Relaxed point defects in Ti8CN7 (Fm-3m)

Each is one defect in a periodic cell, named by the atoms that it adds and removes. Nearby atoms may have rearranged, and its site needn't be the most stable one. Unless it was free, the lattice is the bulk crystal's, which may come from another functional.

One N vacancy (C6N41Ti48), relaxed in r2SCAN:
95
Lattice="8.4877 -4.2439 4.2439 8.4877 4.2439 -4.2439 -4.2439 4.2439 8.4877" pbc="T T T"
N 6.367 4.24 -2.119
Ti 8.49 4.241 -2.134
N 4.244 0 0
N 12.732 0.005 0.005
N 2.123 2.119 0.004
Ti 4.246 2.134 0.003
N 6.366 2.122 0
Ti 8.486 2.11 -0.003
N 10.608 2.125 -0.004
Ti 12.732 2.157 -0.006
C 4.243 4.244 0.002
N 8.488 4.244 0
Ti 6.358 4.254 0.008
Ti 4.243 4.241 2.038
Ti 6.384 -2.12 2.137
N 8.488 -2.122 2.122
Ti 10.591 -2.107 2.124
N 2.122 0 2.122
Ti 4.242 0.003 2.134
N 6.365 0.004 2.119
Ti 8.488 0.006 2.087
N 10.61 0 2.122
N 0.001 2.122 2.124
Ti 2.144 2.142 2.13
N 4.244 2.126 2.126
Ti 6.344 2.13 2.142
N 8.487 2.124 2.122
Ti 10.628 2.107 2.12
N 12.732 2.122 2.122
N 2.127 4.245 2.13
N 6.36 4.242 2.129
Ti 8.481 4.241 2.134
N 10.606 4.245 2.125
N 4.245 6.36 2.128
Ti 6.326 6.352 2.136
Ti 12.731 -0.006 2.157
Ti 8.487 -2.157 4.249
N 6.366 -2.122 4.244
C 4.245 0.002 4.244
Ti 6.362 0.004 4.247
N 8.488 -0.005 4.239
Ti 10.614 0.003 4.248
Ti 4.245 2.038 4.241
N -2.119 2.125 4.245
Ti 0.007 2.134 4.241
N 2.128 2.129 4.242
N 6.361 2.13 4.245
Ti 8.483 2.136 4.246
N 10.606 2.126 4.247
Ti 12.729 2.114 4.246
C 0.004 4.243 4.244
Ti 2.039 4.24 4.247
Ti 6.449 4.247 4.24
C 8.483 4.244 4.243
Ti 10.568 4.25 4.238
N 2.127 6.358 4.243
N 6.36 6.359 4.246
Ti 4.243 6.45 4.247
C 4.243 8.485 4.243
Ti 2.129 0.008 4.254
Ti 2.144 6.358 6.346
Ti 6.348 -2.124 6.351
Ti 4.247 0.003 6.358
N 6.369 0.003 6.37
Ti 8.493 0.002 6.379
N 0 2.122 6.366
Ti 2.162 2.136 6.352
N 4.243 2.128 6.36
Ti 6.33 2.136 6.352
N 8.488 2.122 6.366
Ti 10.645 2.108 6.38
N -2.119 4.243 6.363
Ti 0.007 4.247 6.354
N 2.128 4.246 6.359
N 6.361 4.243 6.358
Ti 8.483 4.242 6.352
N 10.606 4.241 6.362
Ti 6.344 6.346 6.358
N 0.001 6.363 6.366
N 4.244 6.362 6.362
Ti 4.245 4.247 6.45
N 4.244 0 8.488
Ti 6.407 -0.006 8.494
Ti -0.007 2.11 8.491
N 2.119 2.119 8.487
Ti 4.247 2.13 8.485
N 6.369 2.118 8.485
Ti 8.493 2.108 8.486
Ti -2.129 4.236 8.478
Ti 2.129 4.234 8.48
C 4.245 4.243 8.485
Ti 6.362 4.241 8.484
Ti 10.614 4.24 8.485
Ti 4.241 -0.003 10.618
N -0.001 2.122 10.607
